Relaxed structures: Ge/GaAs0.3125P0.625Sb0.0625 on Ge(110)

Each layer is strained to the substrate's lattice, and an alloy is one quasirandom cell.

Bulk GaAs0.3125P0.625Sb0.0625, strained in its (110) plane (GaAs0.3125P0.625Sb0.0625), relaxed in r2SCAN+rVV10:
{"group": "Pm", "cell": {"a": 7.99, "b": 7.77, "c": 11.3, "beta": 90.0}, "sites": [["As", "1a", 0.0016, 0, 0.6241], ["As", "1a", 0.4976, 0, 0.1286], ["As", "1b", 0.0018, 0.5, 0.1272], ["As", "2c", 0.7464, 0.2538, 0.8718], ["Ga", "1a", 0.2567, 0, 0.751], ["Ga", "1a", 0.2599, 0, 0.2644], ["Ga", "1a", 0.7392, 0, 0.2623], ["Ga", "1a", 0.7433, 0, 0.7445], ["Ga", "1b", 0.2528, 0.5, 0.7451], ["Ga", "1b", 0.2566, 0.5, 0.2532], ["Ga", "1b", 0.7431, 0.5, 0.2517], ["Ga", "1b", 0.7483, 0.5, 0.7386], ["Ga", "2c", 0.0007, 0.2563, 0.4967], ["Ga", "2c", 0.0064, 0.2608, 0.9886], ["Ga", "2c", 0.4941, 0.2569, 0.0006], ["Ga", "2c", 0.4991, 0.2522, 0.5021], ["P", "1a", 0.4982, 0, 0.6237], ["P", "1b", 0.0019, 0.5, 0.6235], ["P", "1b", 0.4979, 0.5, 0.128], ["P", "1b", 0.4987, 0.5, 0.6237], ["P", "2c", 0.2536, 0.2539, 0.3802], ["P", "2c", 0.2542, 0.2539, 0.8713], ["P", "2c", 0.7461, 0.2537, 0.38], ["Sb", "1a", 0.0014, 0, 0.1278]]}

A superlattice of the two layers (10 As, 32 Ga, 64 Ge, 20 P and 2 Sb atoms), relaxed in r2SCAN:
128
Lattice="7.9903 0 0 0 11.3 0 0 0 31.5197" pbc="T T T"
Ge 3.994 0.042 1.032
Ge 2.024 4.314 0.979
Ge 5.965 4.312 0.959
Ge 0.002 5.689 1.03
Ge 3.992 5.759 1.017
Ge 2.02 9.886 0.976
Ge 5.968 9.883 1.002
Ge 7.989 11.246 1.151
Ge 3.996 1.508 2.997
Ge 7.988 1.5 3.032
Ge 2 2.921 2.995
Ge 5.989 2.927 2.987
Ge 3.996 7.164 3.022
Ge 7.988 7.16 2.999
Ge 2.005 8.566 3.027
Ge 5.984 8.569 3.048
Ge 0 0.104 5.035
Ge 3.995 0.092 5.002
Ge 1.992 4.313 5.01
Ge 5.997 4.314 5.008
Ge 0 5.735 4.995
Ge 3.994 5.718 4.996
Ge 1.993 9.983 5.021
Ge 5.997 9.985 5.032
Ge 0.001 1.505 7.026
Ge 3.994 1.503 7.004
Ge 1.997 2.916 7.021
Ge 5.993 2.916 7.021
Ge 0.001 7.148 6.998
Ge 3.994 7.145 6.992
Ge 1.999 8.564 7.017
Ge 5.992 8.561 7.017
Ge 0 0.083 9.007
Ge 3.996 0.088 9.003
Ge 2 4.328 9.022
Ge 5.991 4.329 9.025
Ge 0.001 5.741 9.002
Ge 3.995 5.743 9
Ge 2 9.971 9.025
Ge 5.991 9.972 9.014
Ge 0 1.498 10.991
Ge 3.997 1.497 11.003
Ge 1.998 2.909 11.022
Ge 5.994 2.914 11.031
Ge 3.997 7.149 10.999
Ge -0.001 7.151 11.001
Ge 1.999 8.563 11.033
Ge 5.992 8.566 11.013
Ge 0.001 0.105 12.988
Ge 3.997 0.102 13.011
Ge 1.997 4.33 13.021
Ge 5.995 4.328 13.043
Ge 0.005 5.747 13.002
Ge 3.993 5.742 12.996
Ge 1.997 9.983 13.038
Ge 5.995 9.981 13.009
Ge 0.011 1.45 15.017
Ge 1.999 2.887 15.011
Ge 5.994 2.87 15.036
Ge 0.005 7.078 15.047
Ge 3.993 7.076 15.036
Ge 2.003 8.516 15.019
Ge 5.99 8.486 14.951
Ge 3.987 1.451 15.05
Ga 0.055 11.22 16.899
P 2.003 4.198 16.984
P 5.988 4.192 17.003
Ga 0.003 5.562 16.972
Ga 3.993 5.563 16.959
P 2.003 9.824 16.996
As 5.989 9.838 16.98
Ga 3.942 11.258 16.978
As 0.015 1.355 18.868
P 3.976 1.359 18.902
Ga 5.941 2.743 18.906
Ga 2.045 2.769 18.898
P 0.014 6.954 18.894
P 3.981 6.957 18.878
Ga 2.007 8.333 18.874
Ga 5.985 8.256 18.857
Ga 0.052 11.077 20.718
P 2.029 4.226 20.789
P 5.958 4.221 20.793
Ga 0.005 5.53 20.786
Ga 3.988 5.605 20.814
P 2.033 9.757 20.785
As 5.96 9.763 20.774
Ga 3.946 11.218 20.778
Sb 0.009 1.36 22.749
As 3.975 1.37 22.767
Ga 2.076 2.905 22.751
Ga 5.903 2.883 22.752
As 0.012 6.972 22.769
P 3.981 6.969 22.773
Ga 5.939 8.332 22.756
Ga 2.05 8.4 22.756
P 2.025 4.214 24.718
P 5.962 4.21 24.716
Ga 3.989 5.587 24.725
P 2.03 9.765 24.718
As 5.965 9.771 24.728
Ga 0.005 5.526 24.75
Ga 0.052 11.094 24.791
Ga 3.948 11.221 24.757
P 3.977 1.365 26.642
Ga 2.05 2.781 26.624
Ga 5.937 2.757 26.617
P 0.015 6.96 26.643
P 3.983 6.967 26.646
Ga 2.016 8.332 26.618
Ga 5.98 8.26 26.637
As 0.016 1.355 26.664
P 2.028 4.211 28.527
P 5.962 4.209 28.509
Ga 0.003 5.515 28.53
P 2.033 9.753 28.517
As 5.963 9.76 28.549
Ga 0.053 11.066 28.519
Ga 3.949 11.2 28.514
Ga 3.992 5.583 28.567
Sb 0.006 1.392 30.525
As 3.985 1.386 30.483
Ga 2.088 2.927 30.507
Ga 5.898 2.913 30.485
As 0.006 7.019 30.49
P 3.988 7.009 30.512
Ga 2.053 8.439 30.51
Ga 5.938 8.399 30.579
